Relaxed structures from a DFT study of Co on In's site in In2O3 (Ia-3); on the In site with 6 O at a mean 2.18 Å

They can include metastable forms, forms that only their symmetry keeps from distorting, and reference structures, such as a clean host or a free molecule. Many lattices were held, and may come from another functional. Learned potentials proposed many of the starting structures, and made any amorphous part.

A supercell with the defect (1 Co, 63 In and 96 O atoms, charge +1, net moment 1 μB), relaxed in HSE06:
160
Lattice="0 -10.157 -10.157 0 -10.157 10.157 -10.157 0 10.157" pbc="T T T"
In -2.193 -10.158 -7.611
In -0.001 -7.618 -7.272
O -0.966 -11.577 -6.423
O -1.428 -8.816 -6.035
In -2.535 -12.354 -5.068
In 0 -10.157 -5.078
O -1.419 -13.892 -4.106
O -3.671 -8.812 -4.039
O -4.116 -11.582 -3.68
O -0.973 -6.498 -3.735
O -1.361 -11.13 -3.64
In -2.2 -15.217 -2.534
In -2.93 -10.187 -2.503
In -2.194 -5.078 -2.539
In -0.009 -17.764 -2.196
In -0.01 -7.613 -2.197
In -5.109 -12.66 -2.149
O -3.734 -14.197 -1.407
O -1.399 -9.195 -1.425
O -0.985 -13.797 -1.332
O -6.324 -10.959 -1.254
O -0.957 -3.65 -1.341
O -4.277 -8.904 -1.245
O -1.428 -16.57 -0.97
O -1.438 -6.439 -0.973
O -3.826 -11.403 -0.802
In -5.083 -15.23 0.003
In 0 -15.236 0
In -2.564 -13.028 0.032
In -7.581 -12.305 0.03
In -10.151 -10.154 0.005
Co -5.079 -10.157 0
In -0.006 -10.16 -0.005
In -2.575 -8.009 -0.03
In -5.073 -5.084 -0.003
In 0 -5.078 0
In -2.532 -2.886 0.001
O -6.332 -8.911 0.803
O -3.663 -16.575 0.97
O -1.417 -11.512 0.952
O -3.653 -6.476 0.962
O -1.392 -1.348 0.97
O -5.881 -11.411 1.245
O -3.832 -9.354 1.254
O -1.038 -8.75 1.345
O -4.107 -3.686 1.349
O -0.97 -18.899 1.35
O -1.351 -14.266 1.427
O -4.126 -13.818 1.355
O -8.759 -11.119 1.425
O -6.423 -6.116 1.407
O -1.344 -4.113 1.42
In -5.048 -7.654 2.148
In -2.209 -10.189 2.514
In -7.227 -10.127 2.503
In -2.881 -5.089 2.544
In -2.883 -15.245 2.55
In -5.046 -12.671 2.87
In -0.018 -7.623 2.878
In -5.077 -2.546 2.886
O -6.411 -14.25 3.64
O -8.796 -9.184 3.64
O -4.109 -16.663 3.744
O -1.345 -16.213 3.663
O -9.184 -13.816 3.735
O -0.971 -11.583 3.727
O -3.724 -11.109 3.662
O -6.041 -8.732 3.68
O -4.105 -6.517 3.718
O -1.344 -6.051 3.659
O -6.419 -4.122 3.651
O -3.73 -0.97 3.686
O -6.486 -11.502 4.04
O -3.652 -13.884 4.108
O -1.439 -8.824 4.093
O -8.738 -6.422 4.105
O -3.658 -3.734 4.113
In -2.545 -17.436 5.097
In -5.079 -15.235 5.078
In -0.002 -15.234 5.077
In -7.612 -13.035 5.06
In -2.528 -12.353 5.088
In -5.075 -10.152 5.073
In 0 -10.157 5.078
In -7.622 -7.959 5.068
In -2.539 -7.272 5.079
In -5.078 -5.079 5.078
In -7.618 -2.885 5.077
In -5.082 -0.005 5.084
O -6.505 -16.587 6.049
O -8.729 -11.498 6.035
O -3.663 -8.807 6.049
O -6.498 -6.423 6.044
O -1.416 -13.891 6.057
O -6.048 -13.808 6.413
O -4.108 -11.572 6.418
O -9.191 -8.737 6.423
O -0.978 -6.494 6.423
O -6.052 -3.64 6.439
O -6.433 -19.362 6.495
O -3.746 -16.221 6.517
O -8.812 -14.257 6.494
O -1.335 -11.126 6.506
O -6.427 -9.187 6.471
O -3.738 -6.035 6.506
O -8.813 -4.106 6.497
In -5.111 -17.799 7.287
In -10.156 -12.696 7.272
In -5.08 -7.611 7.271
In -7.274 -15.226 7.607
In -7.964 -10.156 7.61
In -2.883 -10.154 7.619
In -7.276 -5.068 7.613
In -5.075 -12.695 7.962
O -8.805 -16.205 8.731
O -3.728 -14.265 8.742
O -6.423 -11.123 8.732
O -1.339 -9.187 8.742
O -8.813 -6.044 8.737
O -6.031 -16.653 8.802
O -9.187 -11.572 8.807
O -4.112 -8.731 8.812
O -6.049 -6.471 8.808
O -9.118 -1.407 8.812
O -8.74 -18.959 9.204
O -6.494 -13.896 9.187
O -3.653 -11.502 9.191
O -8.765 -8.809 9.187
O -6.504 -3.681 9.195
In -7.593 -17.444 10.125
In -7.616 -12.352 10.154
In -5.078 -10.157 10.157
In -2.541 -7.962 10.16
In -7.625 -7.271 10.156
O -8.729 -13.901 11.126
O -6.504 -8.812 11.123
O -8.719 -3.718 11.13
O -9.171 -16.674 11.489
O -6.045 -11.582 11.502
O -9.2 -6.506 11.498
O -8.817 -11.127 11.572
O -3.733 -9.191 11.582
O -6.429 -6.049 11.572
In -10.148 -12.707 12.353
In -5.082 -7.619 12.352
In -10.147 -2.544 12.354
In -7.956 -15.254 12.69
In -7.273 -10.16 12.695
In -7.963 -5.079 12.696
O -8.822 -9.188 13.808
O -9.179 -13.82 13.891
O -6.048 -8.742 13.896
O -6.494 -11.507 14.265
O -8.741 -6.423 14.257
In -7.628 -7.961 15.226
In -10.155 -5.08 15.237
O -8.718 -11.489 16.22
O -9.186 -8.731 16.587
In -10.139 -12.691 17.436
In -7.949 -10.125 17.799
